Relaxed structures from a DFT study of N on Si's site at the 30° Shockley partial in Si (Fd-3m)

They can include metastable forms and reference structures, such as a clean host or a free molecule. Learned potentials proposed many of the starting structures, and made any amorphous part.

The defect in the perfect supercell (NSi575, charge -1), relaxed in r2SCAN:
576
Lattice="20.0042 -18.8602 0 20.0042 18.8602 0 0 0 15.3993" pbc="T T T"
Si 20.003 -16.509 -0.002
Si 15.56 -13.372 0
Si 22.235 -13.358 -0.001
Si 17.782 -12.581 0
Si 24.459 -12.566 -0.001
Si 11.116 -10.222 0
Si 17.786 -10.221 0.001
Si 24.469 -10.209 0
Si 13.339 -9.435 0.001
Si 20.01 -9.433 0.002
Si 26.695 -9.414 0
Si 13.34 -7.076 0
Si 20.014 -7.074 0.002
Si 26.686 -7.062 0.017
Si 8.891 -6.288 -0.001
Si 15.563 -6.288 0.001
Si 22.239 -6.288 0.005
Si 28.905 -6.265 0.037
Si 15.56 -3.929 0.001
Si 22.229 -3.93 0.006
Si 28.875 -3.916 0.05
Si 31.101 -3.162 0.036
Si 11.113 -3.141 0
Si 17.782 -3.142 0.002
Si 24.451 -3.144 0.012
Si 11.114 -0.782 -0.001
Si 24.45 -0.787 0.007
Si 31.113 -0.805 0.016
Si 20.004 0.002 0.001
Si 26.673 -0.002 0.011
Si 33.333 -0.028 -0.001
Si 33.34 2.334 -0.001
Si 6.672 2.366 -0.001
Si 26.673 2.354 0.005
Si 22.226 3.144 0
Si 28.899 3.13 0.004
Si 35.56 3.128 -0.001
Si 28.898 5.49 0.001
Si 31.12 6.279 0.001
Si 14.402 8.738 1.836
Si 16.567 11.8 1.835
Si 18.892 -15.721 1.924
Si 18.897 -13.363 1.925
Si 25.566 -13.354 1.926
Si 14.45 -12.582 1.925
Si 21.121 -12.574 1.925
Si 14.451 -10.222 1.925
Si 21.126 -10.215 1.926
Si 27.791 -10.205 1.93
Si 10.005 -9.434 1.925
Si 16.674 -9.434 1.926
Si 23.351 -9.427 1.927
Si 30.009 -9.411 1.926
Si 10.005 -7.075 1.923
Si 16.676 -7.075 1.926
Si 23.347 -7.07 1.935
Si 12.229 -6.288 1.925
Si 18.9 -6.289 1.928
Si 25.569 -6.281 1.943
Si 32.202 -6.268 1.915
Si 5.555 -3.93 1.921
Si 12.226 -3.929 1.924
Si 18.895 -3.931 1.927
Si 25.552 -3.925 1.946
Si 34.435 -3.152 1.926
Si 7.778 -3.141 1.923
Si 14.448 -3.142 1.925
Si 21.117 -3.144 1.931
Si 1.104 -0.791 1.921
Si 7.78 -0.782 1.923
Si 14.447 -0.783 1.923
Si 21.116 -0.786 1.927
Si 27.776 -0.779 1.945
Si 34.445 -0.797 1.93
Si 3.328 -0.002 1.922
Si 10.002 0.008 1.923
Si 16.669 0.006 1.922
Si 23.339 -0.001 1.932
Si 30.004 -0.01 1.942
Si 36.668 -0.008 1.924
Si 30.006 2.347 1.934
Si 36.673 2.349 1.926
Si 3.334 2.357 1.924
Si 10.004 2.368 1.921
Si 16.667 2.365 1.914
Si 23.339 2.357 1.926
Si 5.557 3.147 1.924
Si 18.891 3.148 1.919
Si 25.562 3.142 1.929
Si 32.231 3.129 1.926
Si 12.226 3.158 1.919
Si 12.225 5.518 1.915
Si 18.888 5.507 1.91
Si 25.562 5.499 1.923
Si 32.232 5.489 1.925
Si 7.784 6.296 1.925
Si 21.113 6.289 1.916
Si 27.787 6.28 1.926
Si 14.427 6.353 1.877
Si 21.109 8.647 1.909
Si 27.786 8.639 1.922
Si 16.645 9.449 1.89
Si 23.334 9.43 1.917
Si 23.331 11.788 1.912
Si 18.824 12.571 1.876
Si 25.557 12.572 1.919
Si 18.878 14.926 1.914
Si 21.104 15.711 1.918
Si 29.987 -7.052 1.969
Si 32.203 -3.918 1.968
Si 27.765 -3.131 1.961
Si 20.004 -16.506 3.85
Si 22.227 -15.717 3.85
Si 11.117 -10.222 3.85
Si 8.892 -6.288 3.846
Si 8.89 -3.929 3.848
Si 35.553 -3.932 3.846
Si 4.439 -3.146 3.845
Si 11.113 -3.141 3.849
Si 4.442 -0.787 3.847
Si 11.113 -0.781 3.847
Si 17.782 -0.786 3.846
Si 37.782 -0.791 3.849
Si 6.665 0.002 3.848
Si 13.336 0.007 3.847
Si 6.668 2.36 3.849
Si 13.335 2.367 3.843
Si 20.004 2.359 3.844
Si 8.891 3.149 3.848
Si 22.228 3.143 3.849
Si 15.552 3.169 3.828
Si 8.893 5.508 3.849
Si 15.543 5.537 3.808
Si 22.227 5.501 3.842
Si 11.115 6.297 3.844
Si 17.773 6.299 3.829
Si 24.451 6.286 3.847
Si 24.449 8.643 3.842
Si 11.112 8.656 3.847
Si 17.764 8.657 3.818
Si 13.333 9.444 3.816
Si 19.991 9.434 3.828
Si 26.674 9.424 3.848
Si 13.325 11.796 3.82
Si 19.966 11.791 3.807
Si 26.674 11.784 3.843
Si 15.545 12.572 3.816
Si 22.201 12.571 3.826
Si 22.219 14.929 3.841
Si 17.773 15.712 3.844
Si 20 18.856 3.848
Si 15.562 -13.365 3.852
Si 22.231 -13.359 3.852
Si 17.786 -12.576 3.851
Si 24.453 -12.571 3.852
Si 17.788 -10.218 3.852
Si 24.455 -10.213 3.856
Si 13.34 -9.435 3.851
Si 20.012 -9.431 3.853
Si 26.676 -9.426 3.858
Si 13.341 -7.076 3.851
Si 20.011 -7.073 3.856
Si 26.668 -7.068 3.874
Si 15.566 -6.289 3.853
Si 22.234 -6.286 3.862
Si 28.884 -6.282 3.892
Si 15.56 -3.93 3.851
Si 22.224 -3.929 3.861
Si 28.888 -3.924 3.876
Si 17.784 -3.145 3.851
Si 24.444 -3.142 3.869
Si 31.11 -3.135 3.891
Si 24.448 -0.785 3.861
Si 31.113 -0.783 3.873
Si 20.005 0 3.851
Si 26.669 0.004 3.868
Si 33.339 -0.006 3.857
Si 26.671 2.36 3.859
Si 33.341 2.351 3.855
Si 28.898 3.136 3.86
Si 35.564 3.138 3.852
Si 28.898 5.494 3.854
Si 31.122 6.278 3.852
Si 14.446 8.648 5.74
Si 16.667 11.789 5.74
Si 18.893 -15.72 5.776
Si 18.897 -13.362 5.777
Si 25.565 -13.356 5.777
Si 14.451 -12.579 5.778
Si 21.12 -12.574 5.778
Si 14.453 -10.22 5.777
Si 21.123 -10.216 5.78
Si 27.79 -10.21 5.781
Si 10.004 -9.436 5.775
Si 16.677 -9.433 5.778
Si 23.345 -9.429 5.783
Si 10.003 -7.076 5.773
Si 16.68 -7.074 5.78
Si 23.344 -7.071 5.791
Si 30.011 -7.068 5.801
Si 12.226 -6.289 5.775
Si 18.905 -6.288 5.785
Si 25.565 -6.285 5.802
Si 32.233 -6.289 5.752
Si 5.553 -3.93 5.77
Si 12.225 -3.929 5.774
Si 18.894 -3.929 5.78
Si 25.561 -3.928 5.792
Si 32.226 -3.935 5.801
Si 34.449 -3.151 5.78
Si 7.777 -3.143 5.772
Si 14.448 -3.142 5.775
Si 21.116 -3.144 5.785
Si 27.783 -3.143 5.8
Si 1.109 -0.788 5.773
Si 7.778 -0.784 5.773
Si 14.447 -0.782 5.772
Si 21.116 -0.785 5.779
Si 27.783 -0.786 5.792
Si 34.45 -0.794 5.78
Si 3.332 -0.001 5.773
Si 10.001 0.004 5.773
Si 16.669 0.006 5.765
Si 23.339 0 5.786
Si 30.007 -0.004 5.801
Si 36.672 -0.006 5.776
Si 3.335 2.357 5.775
Si 10.002 2.362 5.773
Si 16.666 2.366 5.753
Si 23.338 2.358 5.778
Si 30.008 2.351 5.79
Si 36.675 2.351 5.777
Si 5.558 3.146 5.775
Si 18.891 3.148 5.765
Si 25.562 3.144 5.783
Si 32.231 3.136 5.782
Si 12.225 3.151 5.77
Si 12.225 5.509 5.769
Si 18.888 5.506 5.755
Si 25.561 5.5 5.776
Si 32.232 5.494 5.779
Si 7.783 6.292 5.777
Si 14.449 6.292 5.752
Si 21.112 6.289 5.762
Si 27.788 6.275 5.782
Si 21.11 8.647 5.754
Si 27.786 8.636 5.776
Si 10.008 9.436 5.781
Si 16.668 9.432 5.752
Si 23.334 9.43 5.763
Si 23.33 11.788 5.751
Si 18.889 12.57 5.752
Si 25.556 12.571 5.761
Si 18.886 14.928 5.768
Si 21.11 15.714 5.769
Si 20.005 -16.506 7.701
Si 22.228 -15.717 7.701
Si 15.563 -13.366 7.703
Si 22.233 -13.358 7.703
Si 17.786 -12.577 7.703
Si 24.456 -12.57 7.704
Si 11.116 -10.224 7.702
Si 17.789 -10.218 7.704
Si 24.462 -10.212 7.707
Si 13.339 -9.435 7.702
Si 20.014 -9.43 7.707
Si 26.685 -9.426 7.711
Si 13.338 -7.076 7.701
Si 20.022 -7.072 7.714
Si 26.693 -7.068 7.723
Si 8.887 -6.288 7.696
Si 15.562 -6.288 7.702
Si 22.252 -6.288 7.726
Si 28.916 -6.289 7.74
Si 8.889 -3.929 7.698
Si 15.559 -3.929 7.701
Si 22.231 -3.93 7.711
Si 28.901 -3.933 7.72
Si 35.558 -3.94 7.703
Si 31.127 -3.163 7.739
Si 4.441 -3.144 7.696
Si 11.112 -3.142 7.699
Si 17.78 -3.139 7.702
Si 24.454 -3.147 7.719
Si 4.444 -0.786 7.699
Si 11.112 -0.783 7.699
Si 17.778 -0.779 7.696
Si 24.453 -0.788 7.712
Si 31.121 -0.807 7.722
Si 37.784 -0.794 7.701
Si 6.667 0.002 7.699
Si 13.335 0.005 7.697
Si 20.002 0.004 7.701
Si 26.677 -0.003 7.718
Si 33.342 -0.014 7.71
Si 33.342 2.344 7.707
Si 6.67 2.361 7.7
Si 13.336 2.364 7.696
Si 20 2.362 7.694
Si 26.674 2.353 7.709
Si 8.892 3.149 7.7
Si 15.562 3.14 7.682
Si 22.224 3.146 7.699
Si 28.904 3.12 7.724
Si 35.564 3.135 7.704
Si 8.896 5.507 7.701
Si 15.563 5.492 7.672
Si 22.223 5.504 7.692
Si 28.9 5.483 7.711
Si 11.118 6.296 7.698
Si 17.783 6.286 7.682
Si 24.447 6.288 7.698
Si 31.121 6.277 7.705
Si 17.785 8.642 7.676
Si 24.445 8.646 7.692
Si 11.122 8.653 7.703
Si 13.347 9.43 7.67
Si 20.006 9.43 7.681
Si 26.67 9.427 7.697
Si 13.341 11.784 7.667
Si 20.016 11.787 7.671
Si 26.666 11.786 7.692
Si 15.563 12.563 7.67
Si 22.233 12.572 7.681
Si 22.222 14.929 7.695
Si 17.776 15.709 7.697
Si 20.001 18.856 7.699
Si 18.893 -15.722 9.627
Si 18.899 -13.363 9.628
Si 25.571 -13.352 9.628
Si 14.448 -12.585 9.629
Si 21.123 -12.572 9.629
Si 14.45 -10.224 9.627
Si 21.13 -10.214 9.632
Si 27.806 -10.204 9.633
Si 10.002 -9.434 9.624
Si 16.673 -9.435 9.628
Si 23.357 -9.426 9.637
Si 10 -7.075 9.622
Si 16.674 -7.076 9.628
Si 12.224 -6.288 9.624
Si 18.897 -6.287 9.631
Si 32.302 -6.337 9.627
Si 5.554 -3.929 9.621
Si 12.224 -3.929 9.624
Si 18.893 -3.928 9.627
Si 25.572 -3.932 9.643
Si 34.445 -3.169 9.638
Si 7.777 -3.142 9.623
Si 14.447 -3.142 9.625
Si 21.117 -3.143 9.633
Si 27.792 -3.149 9.644
Si 1.107 -0.79 9.625
Si 7.779 -0.782 9.624
Si 14.446 -0.783 9.623
Si 21.115 -0.784 9.627
Si 27.79 -0.796 9.642
Si 34.449 -0.811 9.633
Si 3.331 0 9.625
Si 10.002 0.006 9.624
Si 16.669 0.005 9.623
Si 23.338 0 9.632
Si 36.669 -0.014 9.627
Si 36.675 2.345 9.628
Si 3.336 2.359 9.626
Si 10.005 2.366 9.625
Si 16.667 2.363 9.617
Si 23.337 2.358 9.626
Si 5.559 3.149 9.626
Si 18.891 3.148 9.62
Si 25.561 3.142 9.631
Si 32.231 3.122 9.636
Si 12.226 3.156 9.622
Si 12.231 5.514 9.622
Si 18.889 5.506 9.614
Si 25.559 5.5 9.624
Si 32.231 5.484 9.63
Si 7.79 6.298 9.628
Si 14.46 6.28 9.593
Si 21.113 6.289 9.617
Si 27.785 6.281 9.628
Si 14.46 8.629 9.586
Si 21.111 8.647 9.614
Si 27.783 8.64 9.623
Si 10.024 9.446 9.638
Si 16.675 9.428 9.594
Si 23.335 9.431 9.618
Si 16.691 11.782 9.585
Si 23.333 11.789 9.616
Si 18.906 12.566 9.592
Si 25.557 12.572 9.62
Si 18.885 14.921 9.622
Si 21.107 15.713 9.621
Si 23.385 -7.069 9.653
Si 30.062 -7.056 9.655
Si 25.627 -6.288 9.676
Si 32.233 -3.986 9.654
Si 30.029 -0.063 9.675
Si 30.018 2.311 9.651
Si 11.115 -10.222 11.55
Si 13.337 -7.075 11.55
Si 8.889 -6.288 11.548
Si 8.89 -3.929 11.548
Si 4.442 -3.142 11.547
Si 11.112 -3.141 11.549
Si 4.446 -0.783 11.549
Si 11.113 -0.783 11.549
Si 17.78 -0.783 11.549
Si 6.669 0.007 11.549
Si 13.336 0.006 11.548
Si 13.336 2.364 11.546
Si 20.002 2.36 11.546
Si 22.225 3.145 11.55
Si 15.557 3.155 11.543
Si 15.553 5.514 11.535
Si 22.224 5.503 11.544
Si 11.126 6.321 11.548
Si 17.778 6.295 11.538
Si 24.448 6.287 11.548
Si 24.447 8.645 11.544
Si 17.772 8.653 11.534
Si 19.997 9.433 11.538
Si 26.672 9.428 11.548
Si 13.375 9.479 11.476
Si 19.992 11.79 11.534
Si 26.67 11.786 11.546
Si 15.53 12.522 11.475
Si 22.217 12.573 11.541
Si 22.223 14.931 11.545
Si 17.756 15.696 11.547
Si 20.004 -16.51 11.552
Si 22.228 -15.715 11.552
Si 15.559 -13.376 11.553
Si 22.238 -13.356 11.554
Si 17.781 -12.583 11.552
Si 24.464 -12.562 11.555
Si 17.786 -10.223 11.552
Si 24.477 -10.203 11.56
Si 13.338 -9.434 11.551
Si 20.009 -9.433 11.553
Si 26.707 -9.411 11.564
Si 20.014 -7.074 11.554
Si 26.789 -7.06 11.61
Si 15.561 -6.288 11.551
Si 22.239 -6.288 11.559
Si 35.545 -3.987 11.555
Si 15.559 -3.929 11.55
Si 22.231 -3.929 11.557
Si 28.903 -3.935 11.568
Si 31.16 -3.304 11.65
Si 17.781 -3.142 11.552
Si 24.455 -3.145 11.563
Si 31.145 -0.901 11.609
Si 24.451 -0.787 11.557
Si 37.775 -0.808 11.551
Si 20.003 0.002 11.551
Si 26.675 -0.005 11.562
Si 33.334 -0.041 11.563
Si 33.338 2.325 11.559
Si 6.675 2.368 11.55
Si 26.673 2.352 11.556
Si 28.899 3.13 11.558
Si 35.557 3.122 11.554
Si 8.896 3.161 11.551
Si 8.909 5.523 11.552
Si 28.897 5.49 11.552
Si 31.119 6.279 11.552
Si 11.162 8.684 11.555
Si 13.324 11.8 11.585
Si 19.994 18.852 11.551
Si 29.059 -6.274 11.65
Si 14.42 8.682 13.427
Si 16.628 11.804 13.426
Si 18.875 -15.743 13.475
Si 18.888 -13.379 13.475
Si 25.598 -13.32 13.476
Si 14.449 -12.582 13.476
Si 21.113 -12.582 13.476
Si 14.45 -10.223 13.475
Si 21.122 -10.221 13.477
Si 27.874 -10.12 13.479
Si 10.003 -9.434 13.474
Si 16.673 -9.434 13.476
Si 23.347 -9.43 13.479
Si 30.125 -9.276 13.483
Si 10.003 -7.075 13.473
Si 16.675 -7.075 13.476
Si 23.357 -7.072 13.48
Si 12.226 -6.288 13.475
Si 18.899 -6.288 13.478
Si 25.586 -6.287 13.488
Si 5.555 -3.929 13.471
Si 12.225 -3.929 13.474
Si 18.894 -3.929 13.477
Si 25.568 -3.929 13.489
Si 34.347 -3.308 13.482
Si 27.791 -3.15 13.498
Si 7.778 -3.142 13.473
Si 14.447 -3.142 13.475
Si 21.117 -3.143 13.48
Si 34.393 -0.904 13.479
Si 1.112 -0.784 13.472
Si 7.78 -0.783 13.473
Si 14.447 -0.783 13.473
Si 21.116 -0.785 13.477
Si 27.785 -0.794 13.489
Si 36.627 -0.066 13.474
Si 3.337 0.009 13.473
Si 10.002 0.006 13.473
Si 16.669 0.006 13.473
Si 23.339 0 13.481
Si 30.013 -0.026 13.487
Si 30.01 2.336 13.478
Si 36.652 2.308 13.476
Si 3.347 2.371 13.474
Si 10.005 2.366 13.473
Si 16.667 2.365 13.468
Si 23.338 2.357 13.475
Si 18.891 3.148 13.47
Si 25.561 3.141 13.478
Si 32.23 3.129 13.478
Si 5.573 3.171 13.474
Si 12.226 3.155 13.47
Si 12.228 5.514 13.467
Si 18.888 5.506 13.463
Si 25.561 5.499 13.473
Si 32.231 5.489 13.476
Si 14.442 6.32 13.458
Si 21.113 6.29 13.468
Si 27.786 6.28 13.476
Si 7.825 6.355 13.475
Si 21.11 8.647 13.463
Si 27.785 8.639 13.473
Si 16.65 9.446 13.453
Si 23.334 9.431 13.468
Si 23.332 11.788 13.466
Si 18.863 12.57 13.457
Si 25.557 12.572 13.471
Si 18.886 14.927 13.466
Si 21.11 15.717 13.469
Si 30.307 -6.863 13.64
Si 32.132 -4.284 13.639
N 31.865 -6.03 14.088
Si 13.043 11.995 15.201
Si 13.272 9.583 15.291
Si 15.394 12.584 15.29
Si 22.227 -15.716 15.398
Si 8.89 -3.929 15.398
Si 35.55 -3.937 15.394
Si 4.441 -3.143 15.396
Si 4.445 -0.784 15.397
Si 17.781 -0.783 15.398
Si 37.775 -0.799 15.396
Si 6.668 0.006 15.397
Si 13.336 0.006 15.397
Si 13.336 2.365 15.394
Si 20.003 2.36 15.395
Si 8.893 3.157 15.396
Si 15.555 3.159 15.391
Si 8.899 5.518 15.397
Si 15.55 5.52 15.378
Si 22.225 5.502 15.393
Si 11.118 6.303 15.391
Si 17.776 6.297 15.385
Si 24.449 6.286 15.397
Si 24.448 8.644 15.393
Si 11.117 8.661 15.395
Si 17.767 8.656 15.373
Si 19.994 9.433 15.384
Si 26.673 9.427 15.397
Si 19.985 11.791 15.377
Si 26.671 11.786 15.395
Si 22.213 12.573 15.389
Si 22.222 14.931 15.393
Si 17.769 15.708 15.39
Si 19.995 18.855 15.395
